Relaxed structures: Fm-3m Pt(111) on R-3m RbDyS2(10-14)

16 cells of Pt(111) on 3 of RbDyS2(10-14), with [2-1-1] along [3-2-1-1]; the film is strained by +1.7% and −0.9% in the plane and −0.4% along its normal. The learned potential PET-MAD placed the film on the substrate, for up to three pairs of terminations. DFT then relaxed up to 6 Å on each side of the interface, with the rest of the substrate held and the rest of the film rigid, and the same atoms of each slab alone.

The interface (Dy21Pt96Rb21S42), relaxed in r2SCAN+rVV10:
180
Lattice="4.0413 8.926 0 -8.0826 8.926 0 0 0 46.08" pbc="T T F"
Rb -4.036 6.785 6.982
Rb 0.006 6.785 6.982
S -6.06 9.46 7.025
S -2.019 9.46 7.025
S 2.023 9.46 7.025
Rb -4.036 15.711 6.982
Dy -0.001 2.259 7.461
S -2.02 4.17 7.45
Dy -4.042 11.185 7.461
Dy 0 11.185 7.461
S -6.061 13.095 7.45
S -2.019 13.096 7.45
S 0 2.357 10.101
S -4.041 11.283 10.101
S 0 11.283 10.101
Dy -2.021 4.267 10.21
Rb -6.06 8.653 10.203
Rb -2.019 8.653 10.203
Rb 2.023 8.653 10.203
Dy -6.063 13.193 10.21
Dy -2.021 13.193 10.21
S -4.042 6.104 10.423
S 0 6.104 10.423
S -4.042 15.03 10.423
S -2.021 4.206 12.992
S -6.062 13.132 12.992
S -2.021 13.132 12.992
Rb 0 1.607 13.217
Dy -4.041 6.07 13.217
Dy 0 6.07 13.217
Rb -4.041 10.533 13.217
Rb 0 10.533 13.217
Dy -4.041 14.996 13.217
S -6.062 7.934 13.442
S -2.021 7.934 13.442
S 2.021 7.934 13.442
S -4.041 6.036 15.975
S 0 6.036 15.975
S -4.041 14.962 15.975
Rb -2.021 3.437 16.2
Dy -6.062 7.9 16.2
Dy -2.021 7.9 16.2
Dy 2.021 7.9 16.2
Rb -6.062 12.363 16.2
Rb -2.021 12.363 16.2
S 0 0.838 16.426
S -4.041 9.764 16.426
S 0 9.764 16.426
S -6.062 7.865 18.959
S -2.021 7.865 18.959
S 2.021 7.865 18.959
Dy 0 0.804 19.184
Rb -4.041 5.267 19.184
Rb 0 5.267 19.184
Dy -4.041 9.73 19.184
Dy 0 9.73 19.184
Rb -4.041 14.193 19.184
S -2.021 2.668 19.409
S -6.062 11.594 19.409
S -2.021 11.594 19.409
S -0.014 0.76 21.906
S -4.032 9.676 21.897
S 0.006 9.692 21.923
Dy -6.061 11.559 22.134
Dy -2.014 2.625 22.17
Rb -2.014 7.066 22.164
Rb 2.025 7.068 22.177
Dy -2.027 11.534 22.184
Rb -6.064 7.085 22.259
S -0.006 4.482 22.397
S -4.009 13.404 22.432
S -0.019 13.385 22.469
S -6.07 11.38 24.793
S -1.982 2.492 25.026
Rb 0.037 8.838 25.013
Rb -4.015 8.853 24.971
S -2.029 11.418 25.046
Rb -4.019 17.793 25.002
Dy 0.055 4.312 25.199
Dy -4.113 13.175 25.215
S -1.968 6.197 25.27
S 2.12 6.242 25.322
Dy 0.085 13.277 25.256
S -1.952 15.18 25.75
Pt -1.951 2.93 27.51
Pt -2.675 11.309 27.492
Pt -2.134 5.805 27.58
Pt 2.58 6.315 27.637
Pt -4.676 6.876 27.724
Pt -2.945 14.122 27.688
Pt 0.603 1.86 27.836
Pt -5.258 12.412 27.766
Pt 0.352 4.641 27.894
Pt 0.096 7.452 27.921
Pt -7.246 8.048 27.94
Pt -2.421 8.578 27.876
Pt 2.354 9.106 27.896
Pt -4.964 9.681 27.896
Pt -0.152 10.214 27.907
Pt -0.46 12.958 27.907
Pt -3.571 12.666 29.921
Pt -2.814 4.287 29.952
Pt -3.151 7.033 30
Pt -3.904 15.4 30.035
Pt -0.342 3.159 30.065
Pt 1.95 4.838 30.09
Pt -0.625 5.96 30.093
Pt 1.708 7.614 30.113
Pt -5.6 8.198 30.131
Pt -3.321 9.918 30.073
Pt 1.464 10.462 30.105
Pt -5.879 11 30.144
Pt -1.098 11.532 30.121
Pt -1.363 14.342 30.093
Pt -0.048 0.375 30.156
Pt -0.817 8.747 30.157
Pt -0.984 1.695 32.325
Pt 1.268 3.37 32.346
Pt -1.268 4.475 32.291
Pt -3.769 5.598 32.297
Pt 1.011 6.152 32.33
Pt -1.519 7.265 32.32
Pt 3.304 7.801 32.329
Pt -4 8.395 32.322
Pt -1.74 10.069 32.339
Pt -4.253 11.203 32.301
Pt 0.531 11.76 32.326
Pt -2.017 12.858 32.313
Pt -4.527 13.949 32.299
Pt -2.26 15.642 32.326
Pt 0.79 8.954 32.354
Pt -6.526 9.504 32.363
Pt 0.617 1.884 34.552
Pt -1.909 2.999 34.552
Pt 0.364 4.673 34.552
Pt -2.162 5.789 34.552
Pt 2.637 6.347 34.552
Pt -4.688 6.905 34.552
Pt 0.112 7.463 34.552
Pt -7.213 8.02 34.552
Pt -2.414 8.578 34.552
Pt 2.385 9.136 34.552
Pt -4.94 9.694 34.552
Pt -0.141 10.252 34.552
Pt -2.667 11.368 34.552
Pt -5.193 12.483 34.552
Pt -0.394 13.041 34.552
Pt -2.92 14.157 34.552
Pt -0.056 0.405 36.789
Pt -0.308 3.194 36.789
Pt -2.834 4.31 36.789
Pt 1.965 4.868 36.789
Pt -0.561 5.984 36.789
Pt -3.087 7.099 36.789
Pt 1.713 7.657 36.789
Pt -5.612 8.215 36.789
Pt -0.813 8.773 36.789
Pt -3.339 9.889 36.789
Pt 1.46 10.447 36.789
Pt -5.865 11.005 36.789
Pt -1.066 11.562 36.789
Pt -3.592 12.678 36.789
Pt -1.318 14.352 36.789
Pt -3.844 15.468 36.789
Pt -0.982 1.716 39.066
Pt 1.291 3.389 39.066
Pt -1.235 4.505 39.066
Pt -3.761 5.621 39.066
Pt 1.038 6.179 39.066
Pt -1.487 7.295 39.066
Pt 3.312 7.852 39.066
Pt -4.013 8.41 39.066
Pt 0.786 8.968 39.066
Pt -6.539 9.526 39.066
Pt -1.74 10.084 39.066
Pt -4.266 11.2 39.066
Pt 0.533 11.758 39.066
Pt -1.992 12.873 39.066
Pt -4.518 13.989 39.066
Pt -2.245 15.663 39.066

The strained slab of Fm-3m Pt(111) alone (Pt96), relaxed in r2SCAN+rVV10:
96
Lattice="4.0413 8.926 0 -8.0826 8.926 0 0 0 25.6" pbc="T T F"
Pt 0.635 1.843 7.202
Pt -1.891 2.959 7.202
Pt 0.382 4.632 7.202
Pt -2.143 5.749 7.202
Pt 2.655 6.306 7.202
Pt -4.67 6.864 7.201
Pt 0.129 7.422 7.202
Pt -7.195 7.98 7.202
Pt -2.396 8.538 7.201
Pt 2.402 9.095 7.202
Pt -4.922 9.653 7.202
Pt -0.123 10.211 7.202
Pt -2.649 11.327 7.201
Pt -5.175 12.443 7.202
Pt -0.376 13.001 7.201
Pt -2.901 14.116 7.202
Pt -0.039 0.372 9.469
Pt -0.292 3.162 9.469
Pt -2.818 4.279 9.468
Pt 1.981 4.835 9.469
Pt -0.545 5.951 9.469
Pt -3.07 7.068 9.468
Pt 1.729 7.625 9.468
Pt -5.596 8.184 9.468
Pt -0.796 8.741 9.468
Pt -3.322 9.858 9.468
Pt 1.476 10.415 9.469
Pt -5.848 10.973 9.469
Pt -1.049 11.531 9.468
Pt -3.575 12.647 9.468
Pt -1.302 14.321 9.468
Pt -3.828 15.435 9.468
Pt -0.973 1.677 11.697
Pt 1.301 3.35 11.697
Pt -1.226 4.466 11.697
Pt -3.751 5.583 11.697
Pt 1.048 6.139 11.697
Pt -1.478 7.256 11.697
Pt 3.321 7.813 11.697
Pt -4.003 8.372 11.697
Pt 0.796 8.929 11.697
Pt -6.529 9.488 11.697
Pt -1.73 10.046 11.697
Pt -4.256 11.161 11.697
Pt 0.543 11.719 11.697
Pt -1.983 12.835 11.697
Pt -4.509 13.95 11.697
Pt -2.235 15.624 11.697
Pt 0.621 1.872 13.919
Pt -1.904 2.988 13.919
Pt 0.369 4.662 13.919
Pt -2.157 5.777 13.919
Pt 2.642 6.335 13.919
Pt -4.683 6.893 13.919
Pt 0.116 7.451 13.919
Pt -7.209 8.009 13.919
Pt -2.41 8.567 13.919
Pt 2.389 9.125 13.919
Pt -4.935 9.683 13.919
Pt -0.136 10.241 13.919
Pt -2.662 11.356 13.919
Pt -5.188 12.472 13.919
Pt -0.389 13.03 13.919
Pt -2.915 14.146 13.919
Pt -0.051 0.393 16.155
Pt -0.303 3.183 16.155
Pt -2.829 4.299 16.155
Pt 1.97 4.856 16.155
Pt -0.556 5.972 16.155
Pt -3.082 7.088 16.155
Pt 1.717 7.646 16.155
Pt -5.608 8.204 16.155
Pt -0.809 8.762 16.155
Pt -3.334 9.877 16.155
Pt 1.465 10.435 16.155
Pt -5.86 10.993 16.155
Pt -1.061 11.551 16.155
Pt -3.587 12.667 16.155
Pt -1.314 14.34 16.155
Pt -3.84 15.456 16.155
Pt -0.977 1.704 18.432
Pt 1.296 3.378 18.432
Pt -1.23 4.494 18.432
Pt -3.756 5.609 18.432
Pt 1.043 6.167 18.432
Pt -1.483 7.283 18.432
Pt 3.316 7.841 18.432
Pt -4.008 8.399 18.432
Pt 0.791 8.957 18.432
Pt -6.534 9.515 18.432
Pt -1.735 10.072 18.432
Pt -4.261 11.188 18.432
Pt 0.538 11.746 18.432
Pt -1.988 12.862 18.432
Pt -4.514 13.978 18.432
Pt -2.24 15.651 18.432
